Relaxed structures from a DFT study of N at the Σ3 (112)[1-10] symmetric tilt grain boundary in fcc Cu

They can include metastable forms and reference structures, such as a clean host or a free molecule. Learned potentials proposed many of the starting structures, and made any amorphous part.

A periodic cell (231 Cu and 1 N atoms), relaxed in r2SCAN with the first 20 atoms held:
232
Lattice="5.0567 6.1932 0 -5.0567 6.1932 0 0 0 42.5377" pbc="T T T"
Cu 0 0.061 0.922
Cu -1.264 4.151 0.874
Cu 1.264 4.15 0.874
Cu -2.528 6.254 0.922
Cu 0 6.254 0.922
Cu 2.528 6.254 0.922
Cu -1.264 10.344 0.874
Cu 1.264 10.344 0.874
Cu -2.529 3.63 40.982
Cu 0 3.63 40.982
Cu 2.529 3.63 40.982
Cu 0 9.823 40.982
Cu -3.793 5.758 41.424
Cu -1.264 5.758 41.424
Cu 1.264 5.758 41.424
Cu 3.793 5.758 41.424
Cu -1.264 1.926 42.401
Cu 1.264 1.926 42.401
Cu -1.264 8.119 42.401
Cu 1.264 8.119 42.401
Cu 0.002 2.325 2.024
Cu -2.526 8.518 2.024
Cu 0.002 8.518 2.024
Cu 2.53 8.518 2.023
Cu -3.79 6.571 2.954
Cu -1.262 6.571 2.954
Cu 1.266 6.571 2.955
Cu 3.795 6.571 2.955
Cu -2.524 4.485 3.241
Cu 0.004 4.485 3.244
Cu 2.532 4.485 3.241
Cu 0.004 10.678 3.244
Cu -1.261 2.517 4.21
Cu 1.268 2.517 4.21
Cu -1.26 8.71 4.21
Cu 1.268 8.71 4.21
Cu 0.003 0.461 5.027
Cu -2.526 6.654 5.026
Cu 0.003 6.655 5.027
Cu 2.531 6.654 5.027
Cu -1.262 4.59 5.559
Cu 1.268 4.59 5.56
Cu -1.263 10.783 5.56
Cu 1.267 10.783 5.559
Cu 0.002 2.551 6.395
Cu -2.526 8.744 6.396
Cu 0.003 8.745 6.395
Cu 2.531 8.745 6.396
Cu -3.791 6.671 7.154
Cu -1.263 6.671 7.154
Cu 1.265 6.671 7.155
Cu 3.794 6.671 7.154
Cu -2.529 4.609 7.802
Cu 0 4.609 7.801
Cu 2.528 4.609 7.805
Cu 0 10.802 7.801
Cu -1.264 2.553 8.581
Cu 1.264 2.552 8.579
Cu -1.263 8.746 8.579
Cu 1.265 8.746 8.581
Cu 0 0.483 9.317
Cu -2.529 6.676 9.318
Cu -0.001 6.677 9.317
Cu 2.528 6.675 9.317
Cu -1.266 4.614 10.011
Cu 1.261 4.613 10.013
Cu -1.264 10.806 10.013
Cu 1.262 10.807 10.011
Cu -0.002 2.551 10.767
Cu -2.53 8.744 10.762
Cu -0.001 8.745 10.767
Cu 2.527 8.744 10.768
Cu -3.795 6.678 11.496
Cu -1.266 6.679 11.496
Cu 1.261 6.678 11.495
Cu 3.791 6.678 11.495
Cu -2.532 4.614 12.205
Cu -0.005 4.613 12.209
Cu 2.525 4.613 12.203
Cu -0.002 10.807 12.209
Cu -1.267 2.549 12.959
Cu 1.263 2.549 12.955
Cu -1.27 8.742 12.955
Cu 1.26 8.742 12.958
Cu -0.004 0.484 13.679
Cu -2.533 6.676 13.678
Cu -0.004 6.677 13.679
Cu 2.524 6.678 13.677
Cu -1.27 4.61 14.396
Cu 1.262 4.611 14.392
Cu -1.271 10.805 14.392
Cu 1.26 10.803 14.396
Cu -0.001 2.547 15.154
Cu -2.534 8.738 15.159
Cu -0.009 8.74 15.154
Cu 2.523 8.742 15.156
Cu -3.801 6.678 15.86
Cu -1.268 6.678 15.859
Cu 1.259 6.681 15.858
Cu 3.786 6.681 15.858
Cu -2.535 4.612 16.576
Cu -0.004 4.609 16.567
Cu 2.521 4.602 16.577
Cu -0.011 10.802 16.567
Cu -1.266 2.545 17.362
Cu 1.258 2.543 17.375
Cu -1.274 8.736 17.375
Cu 1.251 8.738 17.362
Cu -0.012 0.478 18.032
Cu -2.536 6.687 18.018
Cu -0.004 6.672 18.032
Cu 2.52 6.662 18.019
Cu -1.271 4.598 18.743
Cu 1.254 10.791 18.742
Cu 1.253 4.589 18.755
Cu -1.27 10.784 18.756
Cu 0.028 2.559 19.628
Cu -0.044 8.752 19.627
Cu 2.521 8.795 19.589
Cu -2.536 8.743 19.704
Cu -3.795 6.624 20.141
Cu -1.279 6.624 20.141
Cu 1.234 6.587 20.187
Cu 3.805 6.59 20.187
Cu -1.256 4.142 21.147
N 2.518 7.629 21.135
Cu 1.239 10.336 21.147
Cu 1.27 4.203 21.158
Cu -1.288 10.397 21.157
Cu -0.06 6.029 22.135
Cu -2.538 6.055 22.131
Cu 0.041 12.223 22.134
Cu 1.255 1.989 22.26
Cu -1.275 8.182 22.259
Cu -1.258 1.88 22.478
Cu 1.237 8.073 22.478
Cu 0.002 3.883 23.333
Cu 2.518 3.926 23.297
Cu -0.022 10.076 23.333
Cu -2.538 3.888 23.358
Cu 1.286 5.928 24.114
Cu 3.753 5.927 24.114
Cu -3.805 5.914 24.191
Cu -1.271 5.915 24.191
Cu -2.538 7.996 24.628
Cu -0.007 1.789 24.665
Cu -0.013 7.982 24.664
Cu 2.519 7.989 24.736
Cu -1.266 3.818 25.533
Cu 1.265 3.83 25.5
Cu -1.283 10.023 25.5
Cu 1.247 10.011 25.532
Cu -2.537 5.888 26.286
Cu 0.006 5.891 26.275
Cu 2.52 5.896 26.267
Cu -0.022 12.084 26.276
Cu -1.267 1.754 26.939
Cu 1.258 1.756 26.898
Cu -1.272 7.949 26.898
Cu 1.252 7.948 26.939
Cu -2.536 3.8 27.707
Cu 0 3.804 27.697
Cu 2.521 3.805 27.69
Cu -0.015 9.997 27.696
Cu -3.802 5.866 28.432
Cu -1.269 5.866 28.432
Cu 1.261 5.865 28.437
Cu 3.783 5.865 28.437
Cu -0.001 1.73 29.13
Cu -2.534 7.923 29.115
Cu -0.01 7.923 29.13
Cu 2.523 7.922 29.139
Cu -1.267 3.783 29.882
Cu 1.26 3.783 29.88
Cu -1.272 9.976 29.88
Cu 1.255 9.976 29.882
Cu -2.533 5.842 30.607
Cu -0.005 5.843 30.609
Cu 2.524 5.841 30.614
Cu -0.005 12.036 30.609
Cu -1.267 1.705 31.324
Cu 1.263 1.705 31.32
Cu -1.271 7.899 31.32
Cu 1.259 7.899 31.324
Cu -2.532 3.761 32.064
Cu -0.003 3.762 32.067
Cu 2.524 3.761 32.066
Cu -0.005 9.954 32.067
Cu -3.795 5.817 32.791
Cu -1.268 5.817 32.791
Cu 1.261 5.818 32.793
Cu 3.79 5.818 32.793
Cu -0.001 1.684 33.506
Cu -2.531 7.876 33.507
Cu -0.004 7.876 33.506
Cu 2.526 7.877 33.507
Cu -1.266 3.739 34.257
Cu 1.263 3.739 34.259
Cu -1.267 9.932 34.258
Cu 1.262 9.932 34.257
Cu -2.53 5.795 34.973
Cu -0.002 5.795 34.973
Cu 2.527 5.796 34.973
Cu -0.001 11.989 34.973
Cu -1.265 1.662 35.686
Cu 1.263 1.662 35.686
Cu -1.265 7.855 35.686
Cu 1.263 7.855 35.685
Cu -2.529 3.717 36.46
Cu -0.001 3.716 36.46
Cu 2.528 3.717 36.462
Cu -0.001 9.91 36.46
Cu -3.793 5.769 37.148
Cu -1.264 5.769 37.148
Cu 1.264 5.769 37.148
Cu 3.793 5.769 37.149
Cu 0.001 1.641 37.856
Cu -2.528 7.834 37.856
Cu 0 7.834 37.855
Cu 2.529 7.834 37.855
Cu -1.263 3.691 38.685
Cu 1.265 3.691 38.686
Cu -1.263 9.884 38.685
Cu 1.265 9.884 38.684
Cu -2.527 5.739 39.307
Cu 0.001 5.739 39.307
Cu 2.529 5.739 39.307
Cu 0.001 11.932 39.307
Cu -1.262 1.616 40.013
Cu 1.267 1.616 40.013
Cu -1.263 7.81 40.013
Cu 1.266 7.81 40.013

A slab (232 Cu and 1 N atoms), relaxed in r2SCAN with the first 20 atoms held:
233
Lattice="5.0567 6.1932 0 -5.0567 6.1932 0 0 0 54.39" pbc="T T F"
Cu -2.526 3.67 26.237
Cu 0.003 3.67 26.237
Cu 2.531 3.67 26.237
Cu 0.003 9.863 26.237
Cu -3.79 5.796 26.675
Cu -1.262 5.796 26.675
Cu 1.267 5.796 26.675
Cu 3.795 5.796 26.675
Cu -1.262 1.969 27.656
Cu 1.267 1.969 27.656
Cu -1.262 8.162 27.656
Cu 1.267 8.162 27.656
Cu 0.003 0.103 28.703
Cu -1.262 4.193 28.675
Cu 1.267 4.193 28.675
Cu -2.526 6.297 28.703
Cu 0.003 6.297 28.703
Cu 2.531 6.297 28.703
Cu -1.262 10.386 28.675
Cu 1.267 10.386 28.675
Cu -1.357 3.819 6.39
Cu 1.321 3.819 6.391
Cu -1.272 9.961 6.463
Cu 1.235 9.96 6.462
N -0.018 2.539 6.626
Cu -2.538 5.784 7.1
Cu -0.018 5.822 7.078
Cu 2.501 5.785 7.1
Cu -0.018 11.951 7.105
Cu -1.316 1.622 7.708
Cu 1.279 1.622 7.708
Cu -1.273 7.837 7.768
Cu 1.236 7.836 7.768
Cu -2.556 3.705 8.555
Cu -0.018 3.715 8.556
Cu 2.52 3.705 8.555
Cu -0.018 9.892 8.56
Cu -3.809 5.806 9.269
Cu -1.279 5.796 9.26
Cu 1.244 5.796 9.26
Cu 3.773 5.805 9.269
Cu -0.018 1.66 9.982
Cu -2.55 7.854 9.97
Cu -0.017 7.86 9.995
Cu 2.515 7.853 9.971
Cu -1.28 3.735 10.723
Cu 1.247 3.735 10.723
Cu -1.285 9.927 10.725
Cu 1.252 9.927 10.725
Cu -0.015 5.8 11.445
Cu -2.542 5.797 11.454
Cu 2.511 5.796 11.454
Cu -0.015 11.988 11.46
Cu -1.279 1.669 12.171
Cu 1.25 1.668 12.171
Cu -1.281 7.859 12.175
Cu 1.253 7.86 12.176
Cu -2.541 3.729 12.916
Cu -0.013 3.731 12.915
Cu 2.514 3.728 12.916
Cu -0.014 9.919 12.911
Cu -3.804 5.792 13.643
Cu -1.275 5.792 13.638
Cu 1.25 5.792 13.638
Cu 3.779 5.793 13.642
Cu -0.011 1.664 14.366
Cu -2.54 7.855 14.367
Cu -0.011 7.853 14.37
Cu 2.517 7.855 14.367
Cu -1.276 3.725 15.104
Cu 1.254 3.726 15.104
Cu -1.273 9.919 15.103
Cu 1.252 9.918 15.103
Cu -2.536 5.789 15.829
Cu -0.01 5.788 15.833
Cu 2.516 5.789 15.83
Cu -0.01 11.982 15.829
Cu -1.273 1.659 16.557
Cu 1.256 1.659 16.557
Cu -1.274 7.853 16.559
Cu 1.256 7.854 16.559
Cu -2.537 3.723 17.296
Cu -0.008 3.721 17.295
Cu 2.521 3.722 17.296
Cu -0.009 9.916 17.299
Cu -3.798 5.784 18.019
Cu -1.271 5.784 18.023
Cu 1.257 5.785 18.022
Cu 3.785 5.784 18.018
Cu -0.006 1.655 18.745
Cu -2.535 7.849 18.745
Cu -0.006 7.849 18.744
Cu 2.523 7.849 18.745
Cu -1.269 3.719 19.492
Cu 1.259 3.719 19.493
Cu -1.269 9.912 19.495
Cu 1.259 9.912 19.495
Cu -2.533 5.78 20.209
Cu -0.004 5.78 20.211
Cu 2.524 5.78 20.209
Cu -0.004 11.973 20.206
Cu -1.268 1.653 20.929
Cu 1.261 1.653 20.929
Cu -1.267 7.846 20.928
Cu 1.261 7.846 20.928
Cu -2.531 3.715 21.702
Cu -0.003 3.715 21.701
Cu 2.526 3.715 21.701
Cu -0.002 9.908 21.703
Cu -3.795 5.772 22.39
Cu -1.266 5.772 22.391
Cu 1.263 5.772 22.391
Cu 3.792 5.772 22.39
Cu 0 1.651 23.104
Cu -2.528 7.844 23.104
Cu -0.001 7.843 23.104
Cu 2.528 7.844 23.104
Cu -1.263 3.71 23.93
Cu 1.265 3.71 23.93
Cu -1.264 9.903 23.931
Cu 1.265 9.903 23.931
Cu -2.527 5.762 24.555
Cu 0.001 5.761 24.555
Cu 2.53 5.763 24.555
Cu 0.001 11.956 24.556
Cu -1.262 1.648 25.265
Cu 1.267 1.648 25.265
Cu -1.261 7.841 25.266
Cu 1.266 7.841 25.266
Cu 0.004 2.364 29.819
Cu -2.524 8.557 29.82
Cu 0.004 8.557 29.82
Cu 2.532 8.557 29.82
Cu -3.789 6.606 30.743
Cu -1.26 6.606 30.742
Cu 1.268 6.606 30.743
Cu 3.797 6.606 30.742
Cu -2.523 4.522 31.042
Cu 0.005 4.522 31.042
Cu 2.533 4.522 31.042
Cu 0.005 10.715 31.042
Cu -1.259 2.552 32.006
Cu 1.269 2.552 32.006
Cu -1.259 8.746 32.007
Cu 1.269 8.746 32.007
Cu 0.004 0.497 32.821
Cu -2.524 6.69 32.82
Cu 0.004 6.69 32.821
Cu 2.532 6.69 32.821
Cu -1.261 4.627 33.36
Cu 1.267 4.627 33.36
Cu -1.261 10.82 33.36
Cu 1.267 10.82 33.36
Cu 0.003 2.59 34.195
Cu -2.526 8.783 34.195
Cu 0.003 8.783 34.195
Cu 2.531 8.783 34.195
Cu -3.791 6.712 34.952
Cu -1.262 6.712 34.952
Cu 1.266 6.712 34.952
Cu 3.794 6.712 34.952
Cu -2.528 4.651 35.605
Cu 0 4.652 35.605
Cu 2.529 4.651 35.605
Cu 0.001 10.845 35.605
Cu -1.264 2.597 36.381
Cu 1.264 2.597 36.381
Cu -1.264 8.79 36.381
Cu 1.264 8.79 36.382
Cu -0.002 0.529 37.118
Cu -2.53 6.722 37.119
Cu -0.001 6.722 37.119
Cu 2.527 6.722 37.119
Cu -3.795 4.661 37.818
Cu -1.267 4.662 37.818
Cu 1.262 4.662 37.818
Cu 3.79 4.662 37.818
Cu -0.002 2.601 38.568
Cu -2.531 8.794 38.568
Cu -0.002 8.794 38.568
Cu 2.526 8.794 38.568
Cu -3.796 6.729 39.301
Cu -1.267 6.729 39.301
Cu 1.261 6.729 39.301
Cu 3.789 6.729 39.3
Cu -2.533 4.667 40.018
Cu -0.005 4.667 40.018
Cu 2.524 4.667 40.018
Cu -0.005 10.861 40.018
Cu -1.27 2.606 40.754
Cu 1.259 2.607 40.754
Cu -1.27 8.8 40.754
Cu 1.259 8.8 40.754
Cu -0.006 0.541 41.486
Cu -2.535 6.734 41.486
Cu -0.006 6.734 41.486
Cu 2.522 6.734 41.486
Cu -3.799 4.672 42.215
Cu -1.271 4.672 42.215
Cu 1.258 4.672 42.215
Cu 3.786 4.672 42.215
Cu -0.007 2.61 42.943
Cu -2.535 8.803 42.943
Cu -0.007 8.803 42.943
Cu 2.522 8.803 42.943
Cu -3.801 6.739 43.673
Cu -1.272 6.739 43.673
Cu 1.256 6.739 43.673
Cu 3.784 6.739 43.673
Cu -2.538 4.67 44.411
Cu -0.009 4.67 44.411
Cu 2.519 4.67 44.411
Cu -0.009 10.863 44.411
Cu -1.274 2.614 45.129
Cu 1.254 2.614 45.129
Cu -1.274 8.807 45.129
Cu 1.254 8.807 45.129
Cu -0.01 0.514 45.843
Cu -2.539 6.707 45.843
Cu -0.01 6.707 45.843
Cu 2.518 6.707 45.843
Cu -1.275 4.656 46.642
Cu 1.254 4.656 46.642
Cu 3.782 4.656 46.642
Cu 1.254 10.849 46.642
Cu -0.01 2.613 47.297
Cu -2.538 8.806 47.297
Cu -0.01 8.806 47.297
Cu 2.519 8.806 47.297
Cu -3.802 6.78 47.926
Cu -1.274 6.78 47.926
Cu 1.255 6.78 47.926
Cu 3.783 6.78 47.926

A slab (232 Cu and 1 N atoms), relaxed in r2SCAN with the first 20 atoms held:
233
Lattice="5.0567 6.1932 0 -5.0567 6.1932 0 0 0 54.39" pbc="T T F"
Cu -2.526 3.67 26.237
Cu 0.003 3.67 26.237
Cu 2.531 3.67 26.237
Cu 0.003 9.863 26.237
Cu -3.79 5.796 26.675
Cu -1.262 5.796 26.675
Cu 1.267 5.796 26.675
Cu 3.795 5.796 26.675
Cu -1.262 1.969 27.656
Cu 1.267 1.969 27.656
Cu -1.262 8.162 27.656
Cu 1.267 8.162 27.656
Cu 0.003 0.103 28.703
Cu -1.262 4.193 28.675
Cu 1.267 4.193 28.675
Cu -2.526 6.297 28.703
Cu 0.003 6.297 28.703
Cu 2.531 6.297 28.703
Cu -1.262 10.386 28.675
Cu 1.267 10.386 28.675
Cu -1.276 3.764 6.47
Cu 1.252 3.764 6.47
Cu -1.277 9.957 6.47
Cu 1.252 9.957 6.47
Cu -2.541 5.791 7.098
Cu -0.013 5.791 7.098
Cu 2.516 5.791 7.098
Cu -0.013 11.984 7.098
Cu -1.277 1.641 7.753
Cu 1.251 1.641 7.753
Cu -1.277 7.834 7.753
Cu 1.251 7.834 7.753
Cu -2.541 3.693 8.553
Cu -0.013 3.693 8.553
Cu 2.515 3.693 8.553
Cu -0.013 9.886 8.553
Cu -3.805 5.793 9.265
Cu -1.277 5.793 9.265
Cu 1.251 5.793 9.265
Cu 3.78 5.793 9.265
Cu -0.012 1.657 9.984
Cu -2.54 7.85 9.984
Cu -0.012 7.85 9.984
Cu 2.517 7.85 9.984
Cu -1.275 3.726 10.723
Cu 1.253 3.726 10.723
Cu -1.275 9.92 10.723
Cu 1.253 9.92 10.723
Cu -2.538 5.791 11.453
Cu -0.01 5.791 11.453
Cu 2.519 5.791 11.453
Cu -0.01 11.984 11.453
Cu -1.273 1.661 12.178
Cu 1.255 1.661 12.178
Cu -1.273 7.854 12.178
Cu 1.255 7.854 12.177
Cu -2.538 3.724 12.912
Cu -0.009 3.724 12.912
Cu 2.519 3.724 12.912
Cu -0.009 9.918 12.912
Cu -3.801 5.789 13.644
Cu -1.273 5.789 13.644
Cu 1.256 5.789 13.644
Cu 3.784 5.789 13.644
Cu -0.007 1.659 14.37
Cu -2.536 7.852 14.37
Cu -0.007 7.852 14.37
Cu 2.521 7.852 14.37
Cu -1.27 3.722 15.101
Cu 1.258 3.722 15.101
Cu -1.27 9.915 15.101
Cu 1.258 9.915 15.101
Cu -2.534 5.785 15.832
Cu -0.005 5.785 15.832
Cu 2.523 5.785 15.832
Cu -0.006 11.979 15.832
Cu -1.269 1.656 16.559
Cu 1.259 1.657 16.559
Cu -1.269 7.85 16.559
Cu 1.259 7.85 16.559
Cu -2.533 3.72 17.295
Cu -0.005 3.72 17.295
Cu 2.524 3.72 17.295
Cu -0.005 9.913 17.295
Cu -3.796 5.782 18.022
Cu -1.268 5.782 18.022
Cu 1.261 5.782 18.022
Cu 3.789 5.782 18.022
Cu -0.002 1.654 18.745
Cu -2.531 7.847 18.745
Cu -0.002 7.847 18.745
Cu 2.526 7.847 18.745
Cu -1.266 3.717 19.494
Cu 1.262 3.717 19.494
Cu -1.266 9.91 19.494
Cu 1.262 9.91 19.494
Cu -2.53 5.778 20.21
Cu -0.002 5.779 20.21
Cu 2.527 5.778 20.21
Cu -0.001 11.972 20.21
Cu -1.265 1.652 20.928
Cu 1.263 1.651 20.928
Cu -1.265 7.845 20.928
Cu 1.263 7.845 20.928
Cu -2.528 3.713 21.701
Cu 0 3.713 21.701
Cu 2.528 3.713 21.701
Cu 0 9.907 21.701
Cu -3.792 5.771 22.392
Cu -1.263 5.771 22.391
Cu 1.265 5.771 22.391
Cu 3.793 5.771 22.391
Cu 0.002 1.649 23.104
Cu -2.527 7.843 23.104
Cu 0.002 7.843 23.104
Cu 2.53 7.843 23.104
Cu -1.262 3.709 23.931
Cu 1.266 3.709 23.93
Cu -1.262 9.902 23.93
Cu 1.266 9.903 23.93
Cu -2.526 5.761 24.555
Cu 0.003 5.761 24.555
Cu 2.531 5.761 24.555
Cu 0.002 11.954 24.555
Cu -1.26 1.647 25.266
Cu 1.268 1.647 25.266
Cu -1.26 7.841 25.266
Cu 1.268 7.841 25.266
Cu 0.004 2.364 29.819
Cu -2.524 8.557 29.82
Cu 0.004 8.557 29.819
Cu 2.532 8.557 29.819
Cu -3.788 6.607 30.742
Cu -1.26 6.606 30.742
Cu 1.268 6.606 30.742
Cu 3.796 6.606 30.742
Cu -2.523 4.523 31.042
Cu 0.005 4.522 31.042
Cu 2.533 4.522 31.042
Cu 0.006 10.716 31.041
Cu -1.259 2.553 32.006
Cu 1.269 2.553 32.007
Cu -1.259 8.747 32.007
Cu 1.269 8.746 32.006
Cu 0.004 0.498 32.82
Cu -2.524 6.692 32.819
Cu 0.005 6.692 32.82
Cu 2.532 6.692 32.82
Cu -1.261 4.628 33.359
Cu 1.268 4.628 33.359
Cu -1.261 10.822 33.357
Cu 1.268 10.822 33.358
Cu 0.003 2.591 34.195
Cu -2.525 8.784 34.196
Cu 0.003 8.784 34.194
Cu 2.531 8.784 34.194
Cu -1.262 6.713 34.95
Cu -3.791 6.713 34.95
Cu 1.267 6.713 34.952
Cu 3.795 6.713 34.952
Cu -2.528 4.652 35.602
Cu 0.001 4.652 35.602
Cu 2.53 4.653 35.603
Cu 0 10.846 35.603
Cu -1.265 2.598 36.38
Cu 1.265 2.597 36.383
Cu -1.263 8.791 36.384
Cu 1.264 8.791 36.38
Cu -0.001 0.531 37.119
Cu -2.529 6.723 37.116
Cu -0.001 6.724 37.116
Cu 2.527 6.724 37.12
Cu -3.793 4.663 37.813
Cu -1.265 4.664 37.814
Cu 1.261 4.664 37.814
Cu 3.79 4.664 37.818
Cu -0.005 2.605 38.57
Cu -2.531 8.797 38.57
Cu 0 8.795 38.569
Cu 2.527 8.796 38.569
Cu -3.795 6.732 39.297
Cu -1.267 6.732 39.298
Cu 1.26 6.731 39.3
Cu 3.789 6.732 39.302
Cu -2.528 4.67 40.012
Cu -0.006 4.672 40.018
Cu 2.52 4.671 40.015
Cu 0.001 10.862 40.009
Cu -1.273 2.609 40.764
Cu 1.254 2.609 40.754
Cu -1.266 8.801 40.751
Cu 1.264 8.801 40.758
Cu -0.005 0.544 41.483
Cu -2.534 6.738 41.482
Cu -0.008 6.739 41.488
Cu 2.518 6.741 41.489
Cu -3.786 4.676 42.202
Cu -1.267 4.672 42.22
Cu 1.254 4.679 42.214
Cu 3.796 4.676 42.191
Cu -2.538 8.805 42.929
Cu 0.003 8.805 42.945
Cu -0.013 2.613 42.954
Cu 2.516 8.814 42.974
Cu -3.807 6.746 43.674
Cu -1.289 6.725 43.675
Cu 3.778 6.749 43.665
Cu 1.24 6.753 43.683
Cu -2.534 4.681 44.426
Cu 0.006 4.676 44.431
Cu 2.542 4.677 44.364
Cu 0.026 10.861 44.374
Cu 1.257 2.625 45.127
Cu -1.268 8.766 45.083
Cu -1.272 2.628 45.159
Cu 1.282 8.826 45.209
Cu -0.067 0.498 45.834
Cu -0.058 6.724 45.845
Cu 2.491 6.725 45.82
Cu -2.622 6.718 45.881
Cu -1.196 10.741 46.498
Cu -1.275 4.701 46.623
Cu 1.373 4.723 46.625
Cu -3.746 4.641 46.721
Cu 0.089 2.844 47.306
Cu -2.501 8.827 47.284
Cu 0.018 8.778 47.318
Cu 2.695 8.633 47.479
Cu -1.432 6.768 47.95
Cu 3.402 6.238 48.033
Cu 1.042 6.709 47.963
Cu -4.037 6.89 47.997
N -0.699 1.554 48.343
